Relaxed structures from a DFT study of the gas-phase reaction MoO2Br2 + Si(OH)3(Si(OH)3) → Mo(OSi(OH)3)2Br2; second reactant: a molecular model of an oxygen vacancy, surface modeled: silica

They can include metastable forms and fragments. Learned potentials proposed many of the starting structures.

A free molecule (2 Br, 6 H, 1 Mo, 8 O and 2 Si atoms, triplet), relaxed in ωB97X-D3(BJ):
19
pbc="F F F"
Mo 0.082 -1.604 0.727
Br -2.189 -2.514 0.65
Br 0.993 -3.138 2.332
O 0.508 -1.718 -1.107
Si 1.792 -0.709 -1.284
O 3.045 -1.314 -2.099
H 3.24 -0.953 -2.97
O 2.139 -0.693 0.365
H 2.406 0.122 0.805
O 1.404 0.753 -1.842
H 0.539 1.111 -1.557
O -0.381 0.12 1.307
Si -1.486 1.215 0.817
O -1.301 2.638 1.583
H -1.788 2.757 2.404
O -3.019 0.721 1.018
H -3.172 -0.231 0.913
O -1.09 1.462 -0.773
H -1.721 1.975 -1.288

The reactants' complex (2 Br, 6 H, 1 Mo, 8 O and 2 Si atoms, singlet), relaxed in ωB97X-D3(BJ):
19
pbc="F F F"
Mo -2.209 1.122 0.748
Br -3.508 3 1.5
Br -4.038 -0.453 1.275
O -1.854 1.545 -0.828
O -0.831 1.262 1.673
O 0.357 -2.778 -0.185
H 1.072 -3.343 0.125
Si 0.337 -1.226 0.335
O -1.324 -0.882 0.203
H -1.932 -1.627 0.32
O 0.821 -1.223 1.894
H 1.02 -0.356 2.268
Si 1.507 0.31 -0.965
O 2.79 -0.41 -1.694
H 2.68 -0.635 -2.624
O 0.623 0.969 -2.169
H -0.251 1.318 -1.939
O 2.058 1.361 0.164
H 2.68 2.046 -0.103
